Relaxed surfaces of TaNb2C2 (R-3m)

Miller indices refer to the conventional cell with roughly a = 3.2 Å, c = 22.6 Å. A slab's termination, or an adsorbate's site, needn't be the most stable one. Unless it was free, the lattice is the bulk crystal's, which may come from another functional.

A (01-12) slab (12 C, 12 Nb and 6 Ta atoms), relaxed in r2SCAN:
30
Lattice="3.1516 0 0 0 7.7096 0 0 0 30.512" pbc="T T F"
Nb 0 1.593 7.75
C 1.576 0.254 8.019
Ta 0 6.572 8.783
C 1.576 5.051 9.106
Nb 0 3.705 9.689
Nb 1.576 1.007 10.211
C 0 7.293 10.745
Ta 1.576 5.823 11.336
C 0 4.323 11.8
Nb 1.576 2.939 12.401
Nb 0 0.3 12.798
C 1.576 6.624 13.379
Ta 0 5.131 13.935
C 1.576 3.657 14.494
Nb 0 2.274 15.077
Nb 1.576 7.347 15.435
C 0 5.964 16.018
Ta 1.576 4.491 16.577
C 0 2.997 17.133
Nb 1.576 1.612 17.714
Nb 0 6.683 18.111
C 1.576 5.299 18.712
Ta 0 3.799 19.176
C 1.576 2.328 19.767
Nb 0 0.906 20.301
Nb 1.576 5.917 20.823
C 0 4.571 21.406
Ta 1.576 3.05 21.729
C 0 1.658 22.493
Nb 1.576 0.319 22.762

A (0 1 -1 14) slab (16 C, 16 Nb and 8 Ta atoms), relaxed in r2SCAN:
40
Lattice="3.1516 0 0 0 14.7769 0 0 0 27.0708" pbc="T T F"
Nb 0 2.652 7.612
C 1.576 4.01 8.018
Nb 1.576 0.225 8.886
Ta 0 5.372 8.873
C 1.576 6.877 9.323
C 0 1.575 9.433
Nb 0 8.136 10.042
Ta 1.576 3 10.125
Nb 0 12.597 10.264
C 0 4.469 10.767
C 1.576 13.956 10.767
Nb 1.576 5.843 11.402
Ta 0 0.637 11.455
Nb 1.576 10.232 11.587
C 1.576 2.08 12.142
C 0 11.638 12.166
Nb 0 3.482 12.719
Ta 1.576 13.073 12.843
Nb 0 7.901 12.968
C 1.576 9.309 13.541
C 0 14.51 13.53
Nb 1.576 1.141 14.103
Ta 0 10.746 14.228
Nb 1.576 5.56 14.352
C 0 6.962 14.929
C 1.576 12.182 14.905
Nb 0 13.587 15.484
Ta 1.576 8.405 15.616
Nb 0 3.199 15.669
C 1.576 4.573 16.303
C 0 9.864 16.304
Nb 1.576 11.222 16.807
Ta 0 6.042 16.946
Nb 1.576 0.906 17.029
C 1.576 7.468 17.638
C 0 2.165 17.748
Ta 1.576 3.671 18.197
Nb 0 8.817 18.184
C 0 5.032 19.053
Nb 1.576 6.391 19.459

A (0 1 -1 23) slab (24 C, 24 Nb and 12 Ta atoms), relaxed in r2SCAN:
60
Lattice="3.1516 0 0 1.5758 22.2257 0 0 0 28.5224" pbc="T T F"
Nb 3.152 1.826 7.639
C 1.576 3.084 8.301
Nb 3.152 21.427 8.422
C 3.152 0.425 9.219
Nb 1.576 18.824 9.325
Ta 3.152 4.247 9.4
C 1.576 5.639 10.137
C 3.152 20.049 10.078
Ta 1.576 1.69 10.175
Nb 3.152 16.218 10.254
C 1.576 17.451 10.988
Ta 1.576 21.344 11.019
C 3.152 3.006 11.091
Nb 3.152 6.746 11.078
Nb 1.576 13.63 11.174
C 3.152 14.863 11.926
Ta 3.152 18.752 11.925
C 1.576 0.405 11.975
Nb 1.576 4.243 11.98
Nb 3.152 11.009 12.117
Nb 3.152 1.673 12.817
C 1.576 12.281 12.838
Ta 1.576 16.165 12.854
C 1.576 20.047 12.863
Nb 1.576 8.471 12.99
Nb 3.152 21.307 13.69
C 3.152 9.759 13.817
Ta 3.152 13.597 13.783
C 3.152 17.468 13.785
Nb 3.152 5.925 13.92
Nb 1.576 18.737 14.602
C 1.576 7.195 14.737
Ta 1.576 11.066 14.739
C 1.576 14.903 14.705
Nb 1.576 3.356 14.832
Nb 3.152 16.192 15.533
Nb 3.152 0.764 15.706
C 3.152 4.615 15.659
Ta 3.152 8.497 15.669
C 3.152 12.381 15.684
Nb 1.576 13.654 16.406
C 1.576 2.032 16.548
Nb 3.152 20.419 16.542
Ta 1.576 5.911 16.598
C 1.576 9.8 16.596
Nb 3.152 11.032 17.348
Nb 1.576 17.917 17.444
C 1.576 21.656 17.431
Ta 3.152 3.319 17.503
C 3.152 7.211 17.534
Ta 1.576 0.747 18.348
Nb 1.576 8.444 18.269
C 1.576 4.614 18.444
C 3.152 19.024 18.385
Ta 1.576 20.416 19.122
Nb 3.152 5.839 19.197
C 3.152 2.012 19.303
Nb 1.576 3.235 20.1
C 3.152 21.579 20.221
Nb 3.152 0.61 20.883

A (0 1 -1 17) slab (18 C, 18 Nb and 9 Ta atoms), relaxed in r2SCAN:
45
Lattice="3.1516 0 0 1.5758 17.1853 0 0 0 27.3528" pbc="T T F"
Nb 3.152 2.292 7.622
C 1.576 3.615 8.137
Nb 3.152 16.96 8.694
Ta 3.152 4.903 9.097
C 3.152 1.076 9.353
C 1.576 6.365 9.673
Nb 1.576 14.48 9.879
Ta 1.576 2.44 10.154
Nb 3.152 7.568 10.492
C 3.152 15.773 10.5
C 3.152 3.854 10.914
Nb 3.152 11.969 11.071
Ta 1.576 17.16 11.288
Nb 1.576 5.171 11.66
C 1.576 13.295 11.677
C 1.576 1.358 12.091
Nb 1.576 9.516 12.197
Ta 3.152 14.697 12.484
Nb 3.152 2.707 12.777
C 3.152 10.881 12.883
C 1.576 16.083 13.279
Nb 3.152 7.088 13.388
Ta 1.576 12.264 13.676
Nb 1.576 0.254 13.964
C 1.576 8.444 14.074
C 3.152 13.646 14.469
Nb 1.576 4.635 14.576
Ta 3.152 9.83 14.869
Nb 1.576 15.011 15.156
C 3.152 5.984 15.262
Nb 3.152 2.171 15.692
C 1.576 11.232 15.675
Ta 1.576 7.367 16.065
Nb 3.152 12.558 16.282
C 1.576 3.488 16.439
C 3.152 8.754 16.853
Nb 3.152 16.959 16.861
Ta 3.152 4.902 17.199
Nb 1.576 10.047 17.474
C 3.152 0.977 17.68
C 1.576 6.266 18
Ta 1.576 2.439 18.255
Nb 3.152 7.567 18.659
C 3.152 3.727 19.215
Nb 1.576 5.05 19.731

A (0 1 -1 20) slab (20 C, 20 Nb and 10 Ta atoms), relaxed in r2SCAN:
50
Lattice="3.1516 0 0 0 19.6776 0 0 0 27.5114" pbc="T T F"
Nb 0 2.014 7.628
C 1.576 3.305 8.223
Nb 1.576 19.111 8.544
C 0 0.696 9.278
Ta 0 4.531 9.258
Nb 0 16.573 9.576
C 1.576 5.957 9.924
Ta 1.576 2.009 10.164
C 1.576 17.826 10.281
Nb 1.576 14.026 10.623
Nb 0 7.113 10.81
C 0 3.375 11.006
Ta 0 19.16 11.146
C 0 15.287 11.316
Nb 0 11.446 11.669
Nb 1.576 4.649 11.832
C 1.576 0.814 12.032
Ta 1.576 16.628 12.191
C 1.576 12.747 12.336
Nb 1.576 8.937 12.634
Nb 0 2.119 12.795
C 0 17.964 13.068
Ta 0 14.104 13.229
C 0 10.264 13.412
Nb 0 6.439 13.679
Nb 1.576 19.272 13.833
C 1.576 15.447 14.099
Ta 1.576 11.607 14.282
C 1.576 7.747 14.443
Nb 1.576 3.914 14.716
Nb 0 16.774 14.877
C 0 12.964 15.175
Ta 0 9.083 15.321
C 0 5.22 15.479
Nb 0 1.385 15.679
Nb 1.576 14.265 15.842
C 1.576 10.424 16.195
Ta 1.576 6.551 16.365
C 1.576 2.658 16.505
Nb 1.576 18.598 16.701
Nb 0 11.685 16.888
C 0 7.885 17.231
Ta 0 4.024 17.347
C 0 0.077 17.587
Nb 1.576 9.138 17.935
C 1.576 5.337 18.233
Ta 1.576 1.503 18.254
Nb 0 6.6 18.968
C 0 2.728 19.288
Nb 1.576 4.02 19.883

A (1 1 -2 15) slab (20 C, 20 Nb and 10 Ta atoms), relaxed in r2SCAN:
50
Lattice="5.4587 0 0 -0.9098 10.8722 0 0 0 25.3759" pbc="T T F"
C 4.328 10.135 7.676
Nb 0.849 1.039 7.771
C 2.642 6.079 7.951
Ta 3.517 8.106 8.005
Nb 1.828 4.162 8.24
Nb 3.563 0.029 8.666
C 1.834 8.908 8.77
C 0.048 4.852 8.979
Ta 0.963 6.895 9.028
Nb 4.622 2.866 9.253
Nb 0.007 9.716 9.53
C 4.521 7.776 9.816
Ta 3.715 5.736 9.918
C 2.748 3.723 10.084
Nb 1.845 1.744 10.32
Nb 2.757 8.629 10.799
C 1.832 6.655 10.918
Ta 0.941 4.612 11.105
C 0.007 2.574 11.181
Nb 4.552 0.591 11.397
Nb -0.021 7.492 11.772
C 4.556 5.512 11.991
Ta 3.642 3.469 12.115
C 2.73 1.436 12.279
Nb 0.906 10.353 12.496
Nb 2.734 6.324 12.88
C 1.819 4.369 13.097
Ta 0.907 2.335 13.261
C -0.007 0.292 13.385
Nb 3.66 9.185 13.604
Nb -0.003 5.213 13.979
C 4.542 3.231 14.195
Ta 3.608 1.192 14.271
C 1.807 10.022 14.458
Nb 0.882 8.048 14.577
Nb 2.704 4.061 15.056
C 1.801 2.082 15.292
Ta 0.834 0.069 15.458
C 4.577 8.9 15.56
Nb 3.632 6.961 15.846
Nb -0.073 2.939 16.123
Ta 2.676 9.782 16.348
C 4.501 0.953 16.397
C 1.805 7.769 16.606
Nb 0.986 5.775 16.71
Nb 2.721 1.642 17.136
Ta 0.122 8.571 17.371
C 0.997 10.598 17.425
Nb 3.7 4.766 17.605
C 4.77 6.541 17.7

A (1 1 -2 18) slab (22 C, 22 Nb and 11 Ta atoms), relaxed in r2SCAN:
55
Lattice="5.4587 0 0 1.8196 12.0631 0 0 0 24.7755" pbc="T T F"
C 5.379 8.564 7.487
C 5.251 0.584 7.58
Nb 4.598 6.652 7.582
Ta 6.257 10.584 7.714
Nb 0.839 2.37 7.77
C 2.784 7.253 8.349
Nb 1.892 5.282 8.536
C 4.571 11.317 8.542
Nb 3.553 1.254 8.603
Ta 3.694 9.281 8.617
Nb 4.59 3.997 9.391
C 5.511 6.023 9.377
Ta 6.461 8.046 9.397
Nb 2.742 12.061 9.366
C 1.796 10.102 9.488
Nb 1.808 2.807 10.421
C 2.744 4.779 10.379
Ta 3.688 6.829 10.469
C 4.568 8.875 10.477
Nb 5.482 10.851 10.543
C 5.449 3.56 11.348
Nb 4.535 1.569 11.383
Ta 0.914 5.595 11.376
C 1.842 7.638 11.441
Nb 2.709 9.629 11.405
C 2.723 2.328 12.346
Nb 1.808 0.36 12.376
Ta 3.639 4.365 12.388
C 4.556 6.403 12.43
Nb 5.471 8.371 12.4
C 5.436 1.093 13.335
Ta 0.906 3.136 13.4
C 1.829 5.171 13.427
Nb 2.744 7.162 13.393
Nb 6.389 11.165 13.37
Nb 3.615 9.943 14.233
Ta 3.59 1.901 14.307
C 4.53 11.92 14.298
C 4.534 3.952 14.397
Nb 5.471 5.924 14.355
C 1.843 10.692 15.288
Ta 0.817 0.685 15.379
C 1.767 2.708 15.399
Nb 2.688 4.734 15.385
Nb 6.356 8.733 15.409
Nb 5.387 3.449 16.239
Nb 3.725 7.477 16.172
C 4.527 9.478 16.234
Ta 5.404 11.513 16.159
C 4.494 1.478 16.427
Nb 0.98 6.361 17.005
Ta 2.841 10.21 17.062
Nb 2.68 2.079 17.193
C 2.027 8.146 17.195
C 1.899 0.167 17.288
